Relaxed structures from a DFT study of these cases, among others:
- HfCl4 adsorbed on a full inhibitor layer of (dimethylamino)trimethylsilane (bound by SiMe3(NMe2) + H* → SiC3H9* + C2H7N; 3.4 per nm²) on amorphous InGaZnO4 with 6.9 OH per nm²
- the reaction HfCl4 → HfCl3* + Cl* at a full inhibitor layer of (dimethylamino)trimethylsilane (bound by SiMe3(NMe2) + H* → SiC3H9* + C2H7N; 3.4 per nm²) on amorphous InGaZnO4 with 6.9 OH per nm²
- the reaction O-H* + HfCl4 → O-HfCl3* + HCl at a full inhibitor layer of (dimethylamino)trimethylsilane (bound by SiMe3(NMe2) + H* → SiC3H9* + C2H7N; 3.4 per nm²) on amorphous InGaZnO4 with 6.9 OH per nm²
- the reaction O-[C3H9Si]* + HfCl4 → O-HfCl3* + [C3H9Si]Cl at a full inhibitor layer of (dimethylamino)trimethylsilane (bound by SiMe3(NMe2) + H* → SiC3H9* + C2H7N; 3.4 per nm²) on amorphous InGaZnO4 with 6.9 OH per nm²
- HfCl4 adsorbed on a full inhibitor layer of (dimethylamino)trimethylsilane (bound by SiMe3(NMe2) + H* → SiC3H9* + C2H7N; 3.4 per nm²), less one molecule per cell, on amorphous InGaZnO4 with 6.9 OH per nm²
- the reaction HfCl4 → HfCl3* + Cl* at a full inhibitor layer of (dimethylamino)trimethylsilane (bound by SiMe3(NMe2) + H* → SiC3H9* + C2H7N; 3.4 per nm²), less one molecule per cell, on amorphous InGaZnO4 with 6.9 OH per nm²
- the reaction O-H* + HfCl4 → O-HfCl3* + HCl at a full inhibitor layer of (dimethylamino)trimethylsilane (bound by SiMe3(NMe2) + H* → SiC3H9* + C2H7N; 3.4 per nm²), less one molecule per cell, on amorphous InGaZnO4 with 6.9 OH per nm²
- the reaction HfCl4 → HfCl4* (between the inhibitors) at a full inhibitor layer of (dimethylamino)trimethylsilane (bound by SiMe3(NMe2) + H* → SiC3H9* + C2H7N; 3.4 per nm²), less one molecule per cell, on amorphous InGaZnO4 with 6.9 OH per nm²

They can include metastable forms and reference structures, such as a clean host or a free molecule. Learned potentials proposed many of the starting structures, and made any amorphous part.

A slab (C12Ga12H46In12O55Si4Zn12), relaxed in r2SCAN+rVV10 with the first 49 atoms held:
153
Lattice="10.829 0 0 0.3179 10.7511 0 0 0 30" pbc="T T F"
H 6.159 1.301 6.038
H 9.985 6.903 6
O 6.706 1.677 6.732
H 1.831 8.44 6.737
O 10.09 6.826 6.95
O 8.868 9.608 7.05
H 6.772 5.285 7.134
O 2.513 8.651 7.381
H 3.297 10.146 7.561
Zn 3.717 7.121 7.902
Zn 6.086 3.032 8.03
O 6.423 4.947 7.963
O 2.601 5.678 8.016
In 7.698 0.346 8.124
Zn 0.766 6.134 8.088
Ga 9.493 8.29 8.071
O 3.888 10.652 8.162
O 5.386 7.717 8.442
O 4.489 2.702 9.114
O 0.259 7.92 9.051
O 1.716 3.176 9.243
Zn 1.709 9.127 9.236
Ga 4.83 9.322 9.173
O 7.258 2.042 9.269
In 2.622 1.39 9.402
H 9.552 5.044 9.396
O 10.501 5.272 9.447
O 6.345 10.305 9.376
O 8.415 7.617 9.45
In 3.377 4.463 9.578
In 6.727 6.307 9.645
O 9.246 10.389 9.787
O 0.994 0.127 9.881
O 3.435 8.629 10.243
In 5.629 1.426 10.6
O 8.09 4.944 10.619
O 4.987 5.459 10.582
Ga 10.218 0.599 10.681
O 9.913 2.411 10.734
Zn 8.079 2.971 10.749
In 10.23 7.105 10.838
In 7.68 9.351 10.783
In 0.573 3.853 10.89
O 3.678 0.929 11.12
O 2.184 5.177 11.183
Zn 4.381 7.154 11.381
O 6.287 7.765 11.385
O 6.467 2.804 11.964
Zn 2.419 8.977 11.968
O 0.558 8.508 11.888
O 6.577 0.072 11.964
O 1.544 2.357 12.106
O 10.397 5.543 12.214
Zn 5.696 4.582 12.267
Ga 8.673 4.992 12.443
O 9.966 0.347 12.515
O 8.753 8.324 12.451
Ga 2.909 1.192 12.854
O 3.317 7.327 12.921
Ga 7.102 7.57 13.118
Ga 10.248 9.347 13.074
O 8.901 3.295 13.168
O 7.171 5.735 13.215
In 2.311 5.437 13.273
O 3.052 10.107 13.316
In 10.747 2.172 13.422
In 6.601 1.232 13.601
O 4.261 4.591 13.609
O 4.48 1.603 13.884
Zn 4.12 8.64 14.154
O 6.026 8.552 14.249
O 1.657 1.341 14.427
O 0.967 4.062 14.505
Ga 4.741 3.223 14.699
O 10.803 9.579 14.812
O 1.363 6.559 14.868
O 7.618 0.003 14.982
O 6.606 2.947 14.979
Ga 8.416 3.335 14.981
Zn 1.843 10.287 15.099
H 1.869 7.286 15.289
O 9.75 2.108 15.407
O 9.146 4.923 15.472
O 8.308 7.81 15.469
Ga 7.127 9.23 15.608
O 2.877 8.733 15.717
Ga 0.22 5.315 15.756
H 4.892 5.796 15.82
Zn 9.384 0.32 15.912
In 1.519 2.585 16.042
Zn 10.228 8.338 16.141
O 3.608 3.259 16.202
Ga 8.481 6.299 16.512
H 3.894 0.634 16.573
H 3.627 4.116 16.647
H 4.926 7.372 16.576
H 3.306 8.798 16.575
O 0.953 0.72 16.84
C 4.679 6.322 16.758
H 6.77 1.863 16.922
O 10.301 6.63 16.945
H 3.601 6.276 16.951
O 0.927 4.215 17.224
O 6.341 9.385 17.227
O 9.73 9.799 17.395
H 1.237 0.424 17.708
C 3.985 0.5 17.655
O 7.296 5.723 17.695
H 7.962 0.904 17.821
C 6.959 1.328 17.854
H 3.614 10.459 17.964
H 3.674 1.423 18.145
Si 6.026 10.719 18.129
H 5.206 3.33 18.175
Si 5.751 5.793 18.2
H 1.576 8.762 18.343
H 9.216 3.245 18.559
H 6.944 2.046 18.674
C 5.218 4.146 18.895
Si 0.627 4.231 18.873
H 9.064 4.934 19.005
Si 10.125 9.628 18.985
H 0.874 6.65 19.078
H 1.186 1.821 19.247
C 9.638 4.029 19.194
H 5.89 7.995 19.249
C 1.145 9.306 19.19
H 4.213 4.253 19.312
H 9.539 7.235 19.258
H 1.72 10.223 19.341
H 8.119 8.262 19.42
H 9.838 1.301 19.54
H 2.619 2.836 19.461
H 2.402 5.85 19.47
C 1.541 2.781 19.622
C 1.316 5.797 19.588
C 5.541 7.019 19.577
H 5.878 3.864 19.72
C 9.177 8.177 19.672
H 4.49 7.115 19.869
C 9.439 0.399 20.003
C 5.96 10.389 19.973
H 1.313 8.697 20.082
H 8.374 0.557 20.174
H 9.464 3.734 20.234
H 5.097 9.786 20.26
H 6.852 9.908 20.377
H 5.542 0.61 20.468
H 6.109 6.727 20.464
H 1.372 2.777 20.704
H 1.094 5.877 20.656
H 9.263 8.125 20.761
H 9.922 0.29 20.979

A slab (C12Ga12H46In12O55Si4Zn12), relaxed in r2SCAN+rVV10 with the first 49 atoms held:
153
Lattice="10.829 0 0 0.3179 10.7511 0 0 0 30" pbc="T T F"
H 6.159 1.301 6.038
H 9.985 6.903 6
O 6.706 1.677 6.732
H 1.831 8.44 6.737
O 10.09 6.826 6.95
O 8.868 9.608 7.05
H 6.772 5.285 7.134
O 2.513 8.651 7.381
H 3.297 10.146 7.561
Zn 3.717 7.121 7.902
Zn 6.086 3.032 8.03
O 6.423 4.947 7.963
O 2.601 5.678 8.016
In 7.698 0.346 8.124
Zn 0.766 6.134 8.088
Ga 9.493 8.29 8.071
O 3.888 10.652 8.162
O 5.386 7.717 8.442
O 4.489 2.702 9.114
O 0.259 7.92 9.051
O 1.716 3.176 9.243
Zn 1.709 9.127 9.236
Ga 4.83 9.322 9.173
O 7.258 2.042 9.269
In 2.622 1.39 9.402
H 9.552 5.044 9.396
O 10.501 5.272 9.447
O 6.345 10.305 9.376
O 8.415 7.617 9.45
In 3.377 4.463 9.578
In 6.727 6.307 9.645
O 9.246 10.389 9.787
O 0.994 0.127 9.881
O 3.435 8.629 10.243
In 5.629 1.426 10.6
O 8.09 4.944 10.619
O 4.987 5.459 10.582
Ga 10.218 0.599 10.681
O 9.913 2.411 10.734
Zn 8.079 2.971 10.749
In 10.23 7.105 10.838
In 7.68 9.351 10.783
In 0.573 3.853 10.89
O 3.678 0.929 11.12
O 2.184 5.177 11.183
Zn 4.381 7.154 11.381
O 6.287 7.765 11.385
O 6.467 2.804 11.964
Zn 2.419 8.977 11.968
O 0.559 8.516 11.871
O 6.585 0.072 11.98
O 1.531 2.349 12.101
O 10.396 5.54 12.209
Zn 5.685 4.575 12.269
Ga 8.673 4.988 12.441
O 9.942 0.348 12.515
O 8.751 8.321 12.459
Ga 2.895 1.192 12.855
O 3.307 7.322 12.902
Ga 7.096 7.559 13.098
Ga 10.261 9.341 13.067
O 8.903 3.309 13.202
O 7.173 5.728 13.214
In 2.307 5.428 13.265
O 3.07 10.103 13.322
In 10.743 2.175 13.436
In 6.549 1.235 13.622
O 4.252 4.595 13.606
O 4.461 1.64 13.862
Zn 4.115 8.602 14.152
O 6.02 8.475 14.274
O 1.63 1.335 14.428
O 0.965 4.04 14.512
Ga 4.725 3.25 14.72
O 1.311 6.561 14.783
O 10.791 9.623 14.8
O 6.596 2.935 15.028
Ga 8.408 3.36 15.01
O 7.413 0.007 15.119
Zn 1.873 10.298 15.14
H 1.839 7.284 15.197
O 9.717 2.084 15.43
O 9.132 4.947 15.538
O 8.389 7.894 15.593
Ga 0.231 5.318 15.744
O 2.82 8.645 15.651
Ga 7.043 9.145 15.686
Zn 9.223 0.281 15.763
H 5.391 5.621 15.921
In 1.517 2.578 16.067
O 3.59 3.294 16.209
Zn 10.346 8.402 16.214
H 4.034 0.538 16.394
Ga 8.59 6.369 16.609
H 3.13 8.593 16.561
H 5.029 7.127 16.738
C 4.971 6.042 16.844
H 4.033 2.847 16.943
H 3.924 5.736 16.891
O 10.419 6.674 16.947
O 1.42 0.68 16.985
H 5.421 1.311 17.181
O 0.826 4.195 17.216
O 6.237 9.074 17.297
H 0.57 0.419 17.37
C 4.505 0.743 17.36
O 10.085 10.002 17.354
H 6.348 3.169 17.66
H 3.804 1.316 17.972
O 7.562 5.971 17.98
H 2.779 9.518 18.223
Si 6.03 5.54 18.304
H 3.649 7.959 18.273
Si 5.234 9.924 18.26
H 7.839 1.228 18.493
C 6.022 3.69 18.565
C 3.646 8.989 18.63
H 1.294 6.887 18.735
H 9.482 1.8 18.751
H 5.049 3.294 18.866
Si 0.868 4.472 18.866
H 2.815 5.991 18.866
H 7.834 8.557 18.963
Si 9.772 10.139 18.975
C 8.726 1.101 19.121
H 9.278 3.904 19.065
H 1.467 2.067 19.219
C 1.786 6.045 19.223
H 2.889 3.109 19.304
H 6.729 3.436 19.36
H 9.354 7.793 19.417
H 9.58 5.557 19.543
C 8.749 8.697 19.538
C 1.831 3.033 19.575
C 9.986 4.547 19.59
H 0.961 0.038 19.664
H 3.487 8.924 19.709
H 6.519 0.209 19.907
C 5.558 6.334 19.925
H 5.51 7.42 19.856
H 0.962 9.078 19.941
C 5.919 10.379 19.937
C 0.518 10.075 19.979
H 8.47 1.407 20.137
H 4.604 5.976 20.318
H 1.821 6.243 20.299
H 4.837 0.238 20.432
H 10.004 4.234 20.638
H 8.488 8.773 20.597
H 6.091 9.505 20.567
H 1.78 3.025 20.667
H 6.334 6.086 20.655
H 11.109 10.284 21.027

A slab (C12Cl4Ga12H46HfIn12O55Si4Zn12), relaxed in r2SCAN+rVV10 with the first 49 atoms held:
158
Lattice="10.829 0 0 0.3179 10.7511 0 0 0 32.5" pbc="T T F"
H 6.159 1.301 6.038
H 9.985 6.903 6
O 6.706 1.677 6.732
H 1.831 8.44 6.737
O 10.09 6.826 6.95
O 8.868 9.608 7.05
H 6.772 5.285 7.134
O 2.513 8.651 7.381
H 3.297 10.146 7.561
Zn 3.717 7.121 7.902
Zn 6.086 3.032 8.03
O 6.423 4.947 7.963
O 2.601 5.678 8.016
In 7.698 0.346 8.124
Zn 0.766 6.134 8.088
Ga 9.493 8.29 8.071
O 3.888 10.652 8.162
O 5.386 7.717 8.442
O 4.489 2.702 9.114
O 0.259 7.92 9.051
O 1.716 3.176 9.243
Zn 1.709 9.127 9.236
Ga 4.83 9.322 9.173
O 7.258 2.042 9.269
In 2.622 1.39 9.402
H 9.552 5.044 9.396
O 10.501 5.272 9.447
O 6.345 10.305 9.376
O 8.415 7.617 9.45
In 3.377 4.463 9.578
In 6.727 6.307 9.645
O 9.246 10.389 9.787
O 0.994 0.127 9.881
O 3.435 8.629 10.243
In 5.629 1.426 10.6
O 8.09 4.944 10.619
O 4.987 5.459 10.582
Ga 10.218 0.599 10.681
O 9.913 2.411 10.734
Zn 8.079 2.971 10.749
In 10.23 7.105 10.838
In 7.68 9.351 10.783
In 0.573 3.853 10.89
O 3.678 0.929 11.12
O 2.184 5.177 11.183
Zn 4.381 7.154 11.381
O 6.287 7.765 11.385
O 6.467 2.804 11.964
Zn 2.419 8.977 11.968
O 0.559 8.527 11.857
O 6.586 0.07 11.983
O 1.528 2.368 12.102
O 10.393 5.541 12.207
Zn 5.687 4.569 12.261
Ga 8.671 4.986 12.441
O 9.921 0.352 12.513
O 8.752 8.309 12.463
Ga 2.894 1.186 12.848
O 3.308 7.315 12.904
Ga 7.093 7.54 13.084
Ga 10.258 9.342 13.059
O 7.176 5.718 13.22
O 8.902 3.362 13.294
In 2.306 5.406 13.273
O 3.132 10.08 13.316
In 10.718 2.187 13.425
In 6.577 1.216 13.639
O 4.261 4.598 13.589
O 4.476 1.649 13.809
Zn 4.167 8.568 14.15
O 6.08 8.417 14.331
O 1.6 1.288 14.372
O 0.871 4.011 14.534
Ga 4.725 3.234 14.692
O 1.371 6.474 14.849
O 10.823 9.575 14.779
O 6.601 2.91 15.036
Ga 8.422 3.395 15.111
Zn 1.923 10.24 15.096
O 7.807 10.681 15.083
H 1.896 7.217 15.235
O 9.728 2.068 15.453
O 2.853 8.574 15.636
Ga 7.151 9.074 15.727
H 4.25 0.061 15.814
Zn 9.279 0.243 15.766
Ga 0.246 5.264 15.844
H 6.016 5.372 15.829
O 8.483 7.814 15.816
O 9.085 4.926 15.88
In 1.431 2.487 16.035
O 3.461 3.339 16.062
Zn 10.459 8.356 16.217
H 4.407 5.795 16.429
H 5.386 1.138 16.617
H 3.155 8.583 16.551
C 5.464 5.733 16.704
C 4.52 0.488 16.786
O 1.482 0.579 16.915
H 5.799 6.754 16.916
H 3.819 3.406 16.954
Ga 8.745 6.42 17.011
H 3.672 1.085 17.105
O 10.613 6.666 17.051
H 0.652 0.268 17.308
O 0.79 4.035 17.273
O 10.233 9.989 17.338
O 6.403 9.018 17.365
H 6.959 2.812 17.601
H 8.202 4.034 17.931
H 3.825 7.916 18.125
Si 5.267 9.962 18.067
Si 5.748 4.721 18.249
C 7.244 3.646 18.255
H 2.853 9.406 18.3
H 4.594 2.488 18.353
H 2.831 5.861 18.401
H 8.167 1.292 18.516
H 9.788 1.958 18.503
C 3.794 8.916 18.563
O 8.066 6.396 18.683
C 4.52 3.46 18.839
H 3.493 3.799 18.865
Si 1.014 4.225 18.923
C 9.127 1.269 19.032
H 2.23 1.962 18.98
H 7.866 9.085 18.997
Si 10.039 10.278 18.957
H 1.386 6.602 19.065
C 2.058 5.746 19.162
H 7.361 3.244 19.26
H 6.308 0.824 19.435
H 9.885 5.471 19.507
C 5.51 0.098 19.606
C 1.643 2.605 19.637
H 9.318 8.185 19.558
H 3.777 8.76 19.644
C 8.76 9.123 19.617
H 1.604 10.568 19.644
H 9.526 3.742 19.663
C 10.274 4.507 19.824
Cl 5.381 6.139 19.779
H 4.807 3.287 19.881
H 1.042 8.907 19.881
C 0.752 9.958 19.939
H 4.651 0.641 20.014
H 8.969 1.64 20.047
H 0.771 2.032 19.955
H 2.532 5.791 20.144
H 6.154 10.153 20.38
H 2.238 2.8 20.533
Hf 7.921 6.617 20.626
H 8.54 9.375 20.654
H 10.493 4.553 20.892
H 0.538 10.166 20.992
Cl 7.539 4.533 21.677
Cl 9.926 7.068 21.835
Cl 6.565 8.075 21.933

A slab (C9Cl3Ga12H37HfIn12O55Si3Zn12), relaxed in r2SCAN+rVV10 with the first 49 atoms held:
144
Lattice="10.829 0 0 0.3179 10.7511 0 0 0 32.5" pbc="T T F"
H 6.159 1.301 6.038
H 9.985 6.903 6
O 6.706 1.677 6.732
H 1.831 8.44 6.737
O 10.09 6.826 6.95
O 8.868 9.608 7.05
H 6.772 5.285 7.134
O 2.513 8.651 7.381
H 3.297 10.146 7.561
Zn 3.717 7.121 7.902
Zn 6.086 3.032 8.03
O 6.423 4.947 7.963
O 2.601 5.678 8.016
In 7.698 0.346 8.124
Zn 0.766 6.134 8.088
Ga 9.493 8.29 8.071
O 3.888 10.652 8.162
O 5.386 7.717 8.442
O 4.489 2.702 9.114
O 0.259 7.92 9.051
O 1.716 3.176 9.243
Zn 1.709 9.127 9.236
Ga 4.83 9.322 9.173
O 7.258 2.042 9.269
In 2.622 1.39 9.402
H 9.552 5.044 9.396
O 10.501 5.272 9.447
O 6.345 10.305 9.376
O 8.415 7.617 9.45
In 3.377 4.463 9.578
In 6.727 6.307 9.645
O 9.246 10.389 9.787
O 0.994 0.127 9.881
O 3.435 8.629 10.243
In 5.629 1.426 10.6
O 8.09 4.944 10.619
O 4.987 5.459 10.582
Ga 10.218 0.599 10.681
O 9.913 2.411 10.734
Zn 8.079 2.971 10.749
In 10.23 7.105 10.838
In 7.68 9.351 10.783
In 0.573 3.853 10.89
O 3.678 0.929 11.12
O 2.184 5.177 11.183
Zn 4.381 7.154 11.381
O 6.287 7.765 11.385
O 6.467 2.804 11.964
Zn 2.419 8.977 11.968
O 0.558 8.517 11.872
O 6.575 0.066 11.985
O 1.526 2.347 12.098
O 10.4 5.547 12.209
Zn 5.696 4.575 12.259
Ga 8.677 4.995 12.436
O 9.944 0.344 12.517
O 8.746 8.32 12.473
Ga 2.892 1.192 12.851
O 3.302 7.325 12.899
Ga 7.087 7.553 13.093
Ga 10.263 9.338 13.073
O 8.911 3.332 13.21
O 7.181 5.728 13.215
In 2.312 5.426 13.265
O 3.084 10.099 13.322
In 10.739 2.174 13.437
In 6.529 1.212 13.638
O 4.269 4.618 13.592
O 4.45 1.673 13.853
Zn 4.119 8.597 14.154
O 6.025 8.435 14.301
O 1.635 1.323 14.417
O 0.95 4.026 14.498
Ga 4.747 3.277 14.711
O 1.327 6.53 14.808
O 10.787 9.595 14.812
O 6.599 2.928 15.023
Ga 8.406 3.357 15.013
Zn 1.874 10.283 15.146
O 7.72 10.707 15.113
H 1.842 7.26 15.224
O 9.698 2.062 15.403
O 9.115 4.924 15.625
O 8.374 7.856 15.741
O 2.833 8.629 15.661
Ga 7.026 9.109 15.73
Zn 9.208 0.268 15.754
Ga 0.231 5.287 15.754
In 1.568 2.568 16.046
H 4.167 0.488 16.117
O 3.577 3.463 16.16
Zn 10.338 8.407 16.262
H 3.164 8.61 16.565
Ga 8.635 6.336 16.727
H 5.489 1.355 16.913
O 1.448 0.674 16.96
H 4.027 3.371 17.012
O 10.466 6.663 16.976
C 4.583 0.769 17.09
O 0.768 4.112 17.211
O 6.207 9.037 17.331
H 0.61 0.447 17.385
O 10.074 10.03 17.361
H 3.844 1.389 17.594
H 3.381 5.609 17.78
O 7.633 5.856 18.15
H 2.049 6.742 18.051
H 2.78 9.672 18.149
Si 5.241 10.053 18.177
H 3.679 8.134 18.347
H 7.932 1.445 18.365
C 2.584 5.886 18.473
H 9.591 1.975 18.632
C 3.641 9.19 18.617
Si 1.321 4.555 18.728
H 2.588 2.36 18.943
C 8.805 1.311 19.012
Cl 5.298 3.566 18.973
H 7.784 8.795 19.015
Si 9.774 10.305 18.967
H 3.033 6.208 19.414
H 10.444 6.18 19.448
H 0.986 0.145 19.62
C 1.944 2.998 19.551
H 9.269 8.019 19.591
C 8.682 8.944 19.616
H 6.523 0.501 19.722
H 9.918 4.511 19.706
Hf 6.667 5.342 19.654
H 3.47 9.216 19.694
C 10.766 5.192 19.773
C 5.915 10.687 19.798
H 1.085 2.394 19.855
H 0.932 9.204 19.938
H 8.537 1.658 20.013
C 0.522 10.217 19.962
H 4.835 0.611 20.202
H 2.504 3.25 20.456
H 6.056 9.885 20.523
Cl 5.44 7.094 20.563
H 8.385 9.111 20.654
H 0.225 5.241 20.826
H 11.134 10.456 21.007
Cl 7.89 4.472 21.432

A slab (C9Cl4Ga12H38HfIn12O55Si3Zn12), relaxed in r2SCAN+rVV10 with the first 49 atoms held:
146
Lattice="10.829 0 0 0.3179 10.7511 0 0 0 30" pbc="T T F"
H 6.159 1.301 6.038
H 9.985 6.903 6
O 6.706 1.677 6.732
H 1.831 8.44 6.737
O 10.09 6.826 6.95
O 8.868 9.608 7.05
H 6.772 5.285 7.134
O 2.513 8.651 7.381
H 3.297 10.146 7.561
Zn 3.717 7.121 7.902
Zn 6.086 3.032 8.03
O 6.423 4.947 7.963
O 2.601 5.678 8.016
In 7.698 0.346 8.124
Zn 0.766 6.134 8.088
Ga 9.493 8.29 8.071
O 3.888 10.652 8.162
O 5.386 7.717 8.442
O 4.489 2.702 9.114
O 0.259 7.92 9.051
O 1.716 3.176 9.243
Zn 1.709 9.127 9.236
Ga 4.83 9.322 9.173
O 7.258 2.042 9.269
In 2.622 1.39 9.402
H 9.552 5.044 9.396
O 10.501 5.272 9.447
O 6.345 10.305 9.376
O 8.415 7.617 9.45
In 3.377 4.463 9.578
In 6.727 6.307 9.645
O 9.246 10.389 9.787
O 0.994 0.127 9.881
O 3.435 8.629 10.243
In 5.629 1.426 10.6
O 8.09 4.944 10.619
O 4.987 5.459 10.582
Ga 10.218 0.599 10.681
O 9.913 2.411 10.734
Zn 8.079 2.971 10.749
In 10.23 7.105 10.838
In 7.68 9.351 10.783
In 0.573 3.853 10.89
O 3.678 0.929 11.12
O 2.184 5.177 11.183
Zn 4.381 7.154 11.381
O 6.287 7.765 11.385
O 6.467 2.804 11.964
Zn 2.419 8.977 11.968
O 0.559 8.507 11.885
O 6.593 0.079 11.969
O 1.54 2.356 12.106
O 10.397 5.539 12.211
Zn 5.673 4.572 12.288
Ga 8.678 4.978 12.44
O 9.962 0.346 12.525
O 8.757 8.314 12.473
Ga 2.897 1.187 12.864
O 3.309 7.317 12.908
Ga 7.095 7.537 13.068
Ga 10.274 9.341 13.089
O 8.9 3.298 13.202
O 7.178 5.713 13.217
In 2.317 5.428 13.279
O 3.05 10.104 13.323
In 10.756 2.19 13.439
In 6.57 1.27 13.594
O 4.261 4.581 13.652
O 4.47 1.629 13.87
O 6.01 8.447 14.206
Zn 4.095 8.612 14.173
O 1.634 1.342 14.439
O 0.961 4.066 14.51
Ga 4.736 3.214 14.755
O 10.782 9.608 14.839
O 1.376 6.57 14.852
O 7.451 0.024 15.041
O 6.612 2.951 15.03
Ga 8.416 3.389 15.016
Zn 1.879 10.301 15.181
H 1.883 7.282 15.3
O 9.745 2.135 15.45
O 9.135 4.998 15.497
Ga 6.937 9.233 15.605
Zn 9.241 0.325 15.723
Ga 0.23 5.358 15.749
O 2.886 8.7 15.738
O 8.277 7.993 15.807
H 5.095 5.618 15.947
In 1.501 2.576 16.078
O 3.636 3.117 16.272
Zn 10.248 8.481 16.327
H 3.413 8.84 16.536
Ga 8.539 6.365 16.616
H 4.893 7.176 16.719
H 3.754 3.874 16.858
C 4.783 6.099 16.881
O 5.655 9.388 16.888
O 1.418 0.683 16.982
H 3.71 5.927 17.021
O 10.361 6.702 16.955
O 0.902 4.251 17.203
H 5.569 10.275 17.249
O 10.002 10.136 17.393
H 0.628 0.422 17.476
H 6.933 0.648 17.789
O 7.434 5.751 17.855
H 5.618 3.174 18.253
Si 5.885 5.669 18.337
H 8.075 1.845 18.367
C 7.609 0.886 18.614
H 7.696 8.373 18.65
Si 9.224 10.311 18.845
Si 0.883 4.411 18.871
H 2.941 3.005 19.028
C 5.627 3.953 19.021
H 2.61 6.199 18.982
H 0.976 6.867 18.969
H 9.546 3.271 19.19
H 9.32 5.018 19.228
H 1.512 2.033 19.293
H 5.581 7.913 19.316
H 9.279 7.887 19.268
C 8.508 8.663 19.318
Cl 3.188 9.688 19.268
C 1.595 6.058 19.361
H 7.005 1.041 19.511
C 1.953 3.012 19.494
C 9.988 4.211 19.532
H 4.711 3.876 19.609
H 6.463 3.733 19.692
C 5.53 6.894 19.707
H 10.559 1.064 19.97
H 4.53 6.716 20.11
C 10.112 0.087 20.165
H 8.109 8.666 20.334
H 0.412 10.111 20.257
H 1.636 6.145 20.45
H 6.25 6.793 20.523
H 2.103 3.088 20.574
H 10.009 4.182 20.625
H 9.609 0.147 21.134
Hf 3.808 9.673 21.484
Cl 6.054 10.13 21.759
Cl 2.343 0.63 22.509
Cl 3.188 7.736 22.572

A slab (C9Cl4Ga12H38HfIn12O55Si3Zn12), relaxed in r2SCAN+rVV10 with the first 49 atoms held:
146
Lattice="10.829 0 0 0.3179 10.7511 0 0 0 30" pbc="T T F"
H 6.159 1.301 6.038
H 9.985 6.903 6
O 6.706 1.677 6.732
H 1.831 8.44 6.737
O 10.09 6.826 6.95
O 8.868 9.608 7.05
H 6.772 5.285 7.134
O 2.513 8.651 7.381
H 3.297 10.146 7.561
Zn 3.717 7.121 7.902
Zn 6.086 3.032 8.03
O 6.423 4.947 7.963
O 2.601 5.678 8.016
In 7.698 0.346 8.124
Zn 0.766 6.134 8.088
Ga 9.493 8.29 8.071
O 3.888 10.652 8.162
O 5.386 7.717 8.442
O 4.489 2.702 9.114
O 0.259 7.92 9.051
O 1.716 3.176 9.243
Zn 1.709 9.127 9.236
Ga 4.83 9.322 9.173
O 7.258 2.042 9.269
In 2.622 1.39 9.402
H 9.552 5.044 9.396
O 10.501 5.272 9.447
O 6.345 10.305 9.376
O 8.415 7.617 9.45
In 3.377 4.463 9.578
In 6.727 6.307 9.645
O 9.246 10.389 9.787
O 0.994 0.127 9.881
O 3.435 8.629 10.243
In 5.629 1.426 10.6
O 8.09 4.944 10.619
O 4.987 5.459 10.582
Ga 10.218 0.599 10.681
O 9.913 2.411 10.734
Zn 8.079 2.971 10.749
In 10.23 7.105 10.838
In 7.68 9.351 10.783
In 0.573 3.853 10.89
O 3.678 0.929 11.12
O 2.184 5.177 11.183
Zn 4.381 7.154 11.381
O 6.287 7.765 11.385
O 6.467 2.804 11.964
Zn 2.419 8.977 11.968
O 0.561 8.507 11.88
O 6.592 0.079 11.968
O 1.542 2.359 12.109
O 10.396 5.538 12.212
Zn 5.671 4.572 12.289
Ga 8.676 4.977 12.441
O 9.964 0.348 12.524
O 8.76 8.313 12.468
Ga 2.898 1.188 12.864
O 3.308 7.316 12.908
Ga 7.098 7.538 13.069
Ga 10.276 9.341 13.083
O 8.9 3.3 13.208
O 7.178 5.713 13.218
In 2.316 5.425 13.281
O 3.052 10.105 13.321
In 10.759 2.193 13.442
In 6.57 1.272 13.592
O 4.259 4.577 13.652
O 4.469 1.629 13.871
O 6.012 8.452 14.204
Zn 4.098 8.611 14.169
O 1.634 1.342 14.444
O 0.956 4.062 14.517
Ga 4.731 3.213 14.76
O 10.8 9.6 14.827
O 1.387 6.558 14.866
O 7.468 0.023 15.023
O 6.609 2.948 15.036
Ga 8.415 3.381 15.022
Zn 1.894 10.297 15.178
H 1.893 7.271 15.312
O 9.752 2.13 15.45
O 9.123 4.987 15.525
Ga 6.95 9.238 15.596
Zn 9.259 0.312 15.701
O 2.902 8.701 15.743
Ga 0.226 5.348 15.758
O 8.289 7.992 15.771
H 5.184 5.623 15.901
In 1.495 2.564 16.091
O 3.628 3.115 16.275
Zn 10.266 8.47 16.309
H 3.437 8.865 16.531
Ga 8.542 6.38 16.618
H 4.933 7.192 16.639
C 4.831 6.117 16.814
H 3.76 3.856 16.878
H 3.756 5.931 16.916
O 5.667 9.429 16.874
O 1.444 0.665 16.996
O 10.366 6.7 16.955
O 0.872 4.232 17.215
H 5.655 10.3 17.281
O 10.016 10.115 17.372
H 0.643 0.393 17.468
H 7.043 0.871 17.682
O 7.447 5.877 17.912
H 8.343 1.975 18.103
H 5.765 3.211 18.133
Si 5.881 5.721 18.317
C 7.777 1.107 18.459
H 7.507 8.646 18.626
Si 9.234 10.416 18.799
C 5.669 3.963 18.919
Si 0.855 4.422 18.881
H 2.575 6.215 18.85
H 0.95 6.874 19.043
H 1.539 2.036 19.162
H 2.935 3.083 19.201
H 9.274 5.016 19.173
H 7.23 1.421 19.349
C 1.612 6.058 19.339
C 8.293 8.908 19.338
H 9.542 3.286 19.399
H 4.712 3.826 19.425
H 5.373 7.909 19.363
H 8.952 8.041 19.443
C 1.893 3.007 19.517
H 6.47 3.779 19.644
C 9.968 4.276 19.577
C 5.431 6.875 19.71
H 10.633 1.085 19.917
C 10.162 0.12 20.11
H 4.467 6.61 20.15
H 0.443 10.12 20.178
H 7.81 9.071 20.306
H 1.777 6.114 20.419
H 6.183 6.825 20.502
Cl 4.609 0.703 20.575
H 1.885 2.981 20.61
H 10.01 4.417 20.662
H 9.682 0.185 21.09
Cl 7.598 2.481 22.086
Hf 5.331 2.095 22.262
Cl 4.165 4.083 22.339
Cl 4.969 1.01 24.254
